Relaxed structures: Pm-3m LaPd3(110) on R3m BaTiO3(11-20)

1 cell of LaPd3(110) on 1 of BaTiO3(11-20), with [001] along [1-10-1]; the film is strained by −4.2% and −4.5% in the plane and +5.6% along its normal. The learned potential PET-MAD placed the film on the substrate, for up to three pairs of terminations. DFT then relaxed up to 6 Å on each side of the interface, with the rest of the substrate held and the rest of the film rigid, and the same atoms of each slab alone.

The strained slab of Pm-3m LaPd3(110) alone (4 La and 12 Pd atoms), relaxed in r2SCAN+rVV10:
16
Lattice="4.0016 0 0 0.0153 5.6645 0 0 0 25.6" pbc="T T F"
Pd 1.978 1.467 6.969
La 3.983 3.328 7.924
Pd 3.978 0.36 8.34
Pd 1.98 1.843 9.686
Pd 1.989 4.603 9.674
Pd 3.986 3.245 11.205
La 3.978 0.416 11.283
Pd 1.982 1.829 12.798
Pd 1.988 4.659 12.799
La 3.988 3.245 14.333
Pd 3.979 0.417 14.399
Pd 1.983 1.801 15.916
Pd 1.99 4.728 15.909
Pd 3.988 3.312 17.253
La 3.981 0.368 17.715
Pd 1.986 2.282 18.66

The interface (7 Ba, 4 La, 21 O, 12 Pd and 7 Ti atoms), relaxed in r2SCAN+rVV10:
51
Lattice="4.0016 0 0 0.0153 5.6645 0 0 0 46.08" pbc="T T F"
O 1.975 4.232 7.116
Ba 3.998 5.642 8.148
O 3.96 2.667 8.291
Ti 2.004 3.031 8.371
O 1.957 1.244 9.632
O 1.97 4.158 9.782
Ti 2.058 0.079 11.09
Ba 4.006 2.823 11.146
O 3.941 5.612 11.093
O 1.961 1.338 12.511
O 1.969 4.17 12.546
O 3.941 2.771 13.942
Ti 2.047 2.886 13.942
Ba 4.014 5.661 13.942
O 1.969 4.17 15.338
O 1.961 1.338 15.373
Ti 2.039 0.054 16.769
Ba 4.007 2.829 16.769
O 3.949 5.604 16.769
O 1.961 1.338 18.164
O 1.969 4.17 18.2
O 3.941 2.771 19.596
Ti 2.047 2.886 19.596
Ba 4.014 5.661 19.596
O 1.988 4.211 21.039
O 1.976 1.375 21.1
Ba 3.993 2.787 22.376
Ti 1.993 5.659 22.379
O 3.993 5.605 22.492
O 1.989 4.15 23.876
O 1.976 1.25 24.015
Ti 1.999 2.845 25.114
O 3.976 2.663 25.343
Ba 3.998 5.615 25.278
O 1.972 3.77 26.709
La 3.974 3.3 28.03
Pd 3.956 0.497 28.514
Pd 1.96 1.929 29.839
Pd 1.969 4.722 29.876
Pd 3.965 3.313 31.378
La 3.958 0.484 31.485
Pd 1.96 1.907 32.992
Pd 1.968 4.71 32.989
Pd 3.957 0.479 34.518
La 3.965 3.309 34.567
Pd 1.959 1.87 36.055
Pd 1.968 4.757 36.051
Pd 3.965 3.318 37.563
La 3.955 0.482 37.766
Pd 1.96 1.975 38.974
Pd 1.968 4.66 38.978

The strained slab of Pm-3m LaPd3(110) alone (4 La and 12 Pd atoms), relaxed in r2SCAN+rVV10:
16
Lattice="4.0016 0 0 0.0153 5.6645 0 0 0 24" pbc="T T F"
La 3.961 3.304 6.685
Pd 3.954 0.471 6.888
Pd 1.956 1.909 8.189
Pd 1.965 4.697 8.189
Pd 3.961 3.301 9.761
La 3.954 0.469 9.872
Pd 1.956 1.894 11.364
Pd 1.965 4.708 11.367
Pd 3.954 0.469 12.902
La 3.961 3.298 12.951
Pd 1.956 1.859 14.439
Pd 1.964 4.746 14.435
Pd 3.962 3.307 15.947
La 3.952 0.472 16.15
Pd 1.956 1.964 17.358
Pd 1.964 4.65 17.362

The interface (7 Ba, 4 La, 21 O, 12 Pd and 7 Ti atoms), relaxed in r2SCAN+rVV10:
51
Lattice="4.0016 0 0 0.0153 5.6645 0 0 0 44.8" pbc="T T F"
O 1.975 4.232 6.533
Ba 3.998 5.642 7.566
O 3.96 2.667 7.709
Ti 2.004 3.031 7.788
O 1.957 1.244 9.049
O 1.97 4.158 9.2
Ti 2.058 0.079 10.507
O 3.941 5.612 10.511
Ba 4.006 2.823 10.563
O 1.961 1.338 11.928
O 1.969 4.17 11.963
O 3.941 2.771 13.359
Ti 2.047 2.886 13.359
Ba 4.014 5.661 13.359
O 1.961 1.338 14.79
O 1.969 4.17 14.755
Ti 2.039 0.054 16.186
Ba 4.007 2.829 16.186
O 3.949 5.604 16.186
O 1.961 1.338 17.582
O 1.969 4.17 17.617
O 3.941 2.771 19.013
Ti 2.047 2.886 19.013
Ba 4.014 5.661 19.013
O 1.967 4.171 20.41
O 1.961 1.342 20.488
Ba 0.008 2.785 21.799
Ti 2.058 0.011 21.851
O 3.932 5.583 21.865
O 1.956 4.138 23.216
O 1.935 1.205 23.352
O 3.92 2.65 24.548
Ti 2.064 2.838 24.51
Ba 0.022 5.565 24.826
O 1.888 3.942 25.975
Pd 2.178 2.222 27.306
Pd 2.231 5.29 27.578
La 0.219 3.706 28.819
Pd 0.181 0.931 28.933
Pd 2.201 2.319 30.442
Pd 2.213 5.14 30.453
La 0.201 0.891 32.003
Pd 0.21 3.723 31.98
Pd 2.207 2.303 33.544
Pd 2.213 5.146 33.546
La 0.21 3.725 35.064
Pd 0.203 0.895 35.169
Pd 2.209 2.273 36.72
Pd 2.216 5.182 36.72
Pd 0.212 3.728 38.021
La 0.204 0.903 38.28

The strained slab of Pm-3m LaPd3(110) alone (4 La and 12 Pd atoms), relaxed in r2SCAN+rVV10:
16
Lattice="4.0016 0 0 0.0153 5.6645 0 0 0 24" pbc="T T F"
Pd 2.207 2.196 6.626
Pd 2.215 5.168 6.625
La 0.21 3.682 7.895
Pd 0.203 0.849 8.044
Pd 2.207 2.273 9.552
Pd 2.215 5.09 9.552
La 0.202 0.848 11.078
Pd 0.209 3.68 11.086
Pd 2.207 2.257 12.627
Pd 2.213 5.099 12.63
La 0.21 3.679 14.148
Pd 0.204 0.849 14.253
Pd 2.21 2.228 15.803
Pd 2.217 5.136 15.804
Pd 0.212 3.682 17.105
La 0.204 0.857 17.364
